Relaxed structures: Au4Sn

In Au4Sn, every Sn atom was replaced by Si, Ge, In or Pb. Each began in the structure of Au4Sn, and the atoms and the lattice relaxed within its symmetry.

Au4Sn (I4/m), relaxed in r2SCAN (our DFT code):
{"group": "I4/m", "cell": {"a": 6.707, "c": 4.138}, "sites": [["Au", "8h", 0.1045, 0.3051, 0.5], ["Sn", "2a", 0, 0, 0]]}

Au4Sn (I4/m), relaxed in BEEF-vdW (VASP):
{"group": "I4/m", "cell": {"a": 6.821, "c": 4.27}, "sites": [["Au", "8h", 0.1012, 0.3039, 0.5], ["Sn", "2a", 0, 0, 0]]}

Au4Sn (I4/m), relaxed in r2SCAN+SOC (our DFT code):
{"group": "I4/m", "cell": {"a": 6.668, "c": 4.145}, "sites": [["Au", "8h", 0.1048, 0.3054, 0.5], ["Sn", "2a", 0, 0, 0]]}

Au4Sn (I4/m), relaxed in HSE06 (our DFT code):
{"group": "I4/m", "cell": {"a": 6.696, "c": 4.147}, "sites": [["Au", "8h", 0.1042, 0.305, 0.5], ["Sn", "2a", 0, 0, 0]]}

Au4Sn (I4/m), relaxed in HISS+SOC (our DFT code):
{"group": "I4/m", "cell": {"a": 6.653, "c": 4.118}, "sites": [["Au", "8h", 0.1055, 0.3053, 0.5], ["Sn", "2a", 0, 0, 0]]}

Au4Si (I4/m), unstable to distortion according to a learned potential, relaxed in r2SCAN (our DFT code):
{"group": "I4/m", "cell": {"a": 6.152, "c": 4.559}, "sites": [["Au", "8h", 0.1288, 0.3091, 0.5], ["Si", "2a", 0, 0, 0]]}

Au4Si (I4/m), unstable to distortion according to a learned potential, relaxed in PBEsol (our DFT code):
{"group": "I4/m", "cell": {"a": 6.193, "c": 4.348}, "sites": [["Au", "8h", 0.1208, 0.3068, 0.5], ["Si", "2a", 0, 0, 0]]}

Au4Si (I4/m), unstable to distortion according to a learned potential, relaxed in BEEF-vdW (VASP):
{"group": "I4/m", "cell": {"a": 6.261, "c": 4.632}, "sites": [["Au", "8h", 0.1266, 0.3075, 0.5], ["Si", "2a", 0, 0, 0]]}

Au4Si (I4/m), unstable to distortion according to a learned potential, relaxed in r2SCAN+SOC (our DFT code):
{"group": "I4/m", "cell": {"a": 6.153, "c": 4.511}, "sites": [["Au", "8h", 0.1285, 0.3099, 0.5], ["Si", "2a", 0, 0, 0]]}

Au4Si (I4/m), unstable to distortion according to a learned potential, relaxed in HSE06 (our DFT code):
{"group": "I4/m", "cell": {"a": 6.166, "c": 4.523}, "sites": [["Au", "8h", 0.1281, 0.3098, 0.5], ["Si", "2a", 0, 0, 0]]}

Au4Si (I4/m), unstable to distortion according to a learned potential, relaxed in HISS+SOC (our DFT code):
{"group": "I4/m", "cell": {"a": 6.137, "c": 4.484}, "sites": [["Au", "8h", 0.1297, 0.3113, 0.5], ["Si", "2a", 0, 0, 0]]}

Au4Ge (I4/m), relaxed in PBEsol (our DFT code):
{"group": "I4/m", "cell": {"a": 6.438, "c": 4.138}, "sites": [["Au", "8h", 0.1052, 0.3015, 0.5], ["Ge", "2a", 0, 0, 0]]}

Au4Ge (I4/m), relaxed in BEEF-vdW (VASP):
{"group": "I4/m", "cell": {"a": 6.638, "c": 4.261}, "sites": [["Au", "8h", 0.104, 0.3007, 0.5], ["Ge", "2a", 0, 0, 0]]}

Au4Ge (I4/m), relaxed in r2SCAN+SOC (our DFT code):
{"group": "I4/m", "cell": {"a": 6.471, "c": 4.175}, "sites": [["Au", "8h", 0.1065, 0.3022, 0.5], ["Ge", "2a", 0, 0, 0]]}

Au4Ge (I4/m), relaxed in HSE06 (our DFT code):
{"group": "I4/m", "cell": {"a": 6.482, "c": 4.204}, "sites": [["Au", "8h", 0.1065, 0.3023, 0.5], ["Ge", "2a", 0, 0, 0]]}

Au4Ge (I4/m), relaxed in HISS+SOC (our DFT code):
{"group": "I4/m", "cell": {"a": 6.388, "c": 4.257}, "sites": [["Au", "8h", 0.1095, 0.3041, 0.5], ["Ge", "2a", 0, 0, 0]]}

Au4In (I4/m), relaxed in PBEsol (our DFT code):
{"group": "I4/m", "cell": {"a": 6.579, "c": 4.091}, "sites": [["Au", "8h", 0.1035, 0.3025, 0.5], ["In", "2a", 0, 0, 0]]}

Au4In (I4/m), relaxed in BEEF-vdW (VASP):
{"group": "I4/m", "cell": {"a": 6.77, "c": 4.24}, "sites": [["Au", "8h", 0.1032, 0.3025, 0.5], ["In", "2a", 0, 0, 0]]}

Au4In (I4/m), relaxed in r2SCAN+SOC (our DFT code):
{"group": "I4/m", "cell": {"a": 6.612, "c": 4.123}, "sites": [["Au", "8h", 0.1041, 0.3022, 0.5], ["In", "2a", 0, 0, 0]]}

Au4In (I4/m), relaxed in HSE06 (our DFT code):
{"group": "I4/m", "cell": {"a": 6.638, "c": 4.14}, "sites": [["Au", "8h", 0.1045, 0.3023, 0.5], ["In", "2a", 0, 0, 0]]}

Au4In (I4/m), relaxed in HISS+SOC (our DFT code):
{"group": "I4/m", "cell": {"a": 6.532, "c": 4.195}, "sites": [["Au", "8h", 0.1046, 0.3019, 0.5], ["In", "2a", 0, 0, 0]]}

Au4Pb (I4/m), relaxed in PBEsol (our DFT code):
{"group": "I4/m", "cell": {"a": 7.634, "c": 3.33}, "sites": [["Au", "8h", 0.1358, 0.34, 0.5], ["Pb", "2a", 0, 0, 0]]}

Au4Pb (I4/m), relaxed in BEEF-vdW (VASP):
{"group": "I4/m", "cell": {"a": 7.895, "c": 3.424}, "sites": [["Au", "8h", 0.1317, 0.3356, 0.5], ["Pb", "2a", 0, 0, 0]]}

Au4Pb (I4/m), relaxed in r2SCAN+SOC (our DFT code):
{"group": "I4/m", "cell": {"a": 7.744, "c": 3.323}, "sites": [["Au", "8h", 0.1414, 0.3458, 0.5], ["Pb", "2a", 0, 0, 0]]}

Au4Pb (I4/m), relaxed in HSE06 (our DFT code) (doubtful: it relaxed to a cell whose proportions differ from the given one's by over 8%):
{"group": "I4/m", "cell": {"a": 7.498, "c": 3.542}, "sites": [["Au", "8h", 0.128, 0.3325, 0.5], ["Pb", "2a", 0, 0, 0]]}

Au4Pb (I4/m), relaxed in HISS+SOC (our DFT code) (doubtful: it relaxed to a cell whose proportions differ from the given one's by over 8%):
{"group": "I4/m", "cell": {"a": 7.453, "c": 3.527}, "sites": [["Au", "8h", 0.1292, 0.3344, 0.5], ["Pb", "2a", 0, 0, 0]]}

Au4Ge (I4/m), held on the lattice of Au4Sn, relaxed in r2SCAN (our DFT code):
{"group": "I4/m", "cell": {"a": 6.701, "c": 4.144}, "sites": [["Au", "8h", 0.1023, 0.3002, 0.5], ["Ge", "2a", 0, 0, 0]]}

Au4Ge (I4/m), held on the lattice of Au4Sn, relaxed in PBEsol (our DFT code):
{"group": "I4/m", "cell": {"a": 6.63, "c": 4.117}, "sites": [["Au", "8h", 0.1027, 0.3009, 0.5], ["Ge", "2a", 0, 0, 0]]}

Au4Ge (I4/m), held on the lattice of Au4Sn, relaxed in BEEF-vdW (VASP):
{"group": "I4/m", "cell": {"a": 6.831, "c": 4.257}, "sites": [["Au", "8h", 0.1015, 0.2999, 0.5], ["Ge", "2a", 0, 0, 0]]}

Au4Ge (I4/m), held on the lattice of Au4Sn, relaxed in r2SCAN+SOC (our DFT code):
{"group": "I4/m", "cell": {"a": 6.669, "c": 4.143}, "sites": [["Au", "8h", 0.1034, 0.3013, 0.5], ["Ge", "2a", 0, 0, 0]]}

Au4Ge (I4/m), held on the lattice of Au4Sn, relaxed in HSE06 (our DFT code):
{"group": "I4/m", "cell": {"a": 6.696, "c": 4.147}, "sites": [["Au", "8h", 0.1031, 0.3011, 0.5], ["Ge", "2a", 0, 0, 0]]}

Au4Ge (I4/m), held on the lattice of Au4Sn, relaxed in HISS+SOC (our DFT code):
{"group": "I4/m", "cell": {"a": 6.654, "c": 4.117}, "sites": [["Au", "8h", 0.1034, 0.3015, 0.5], ["Ge", "2a", 0, 0, 0]]}
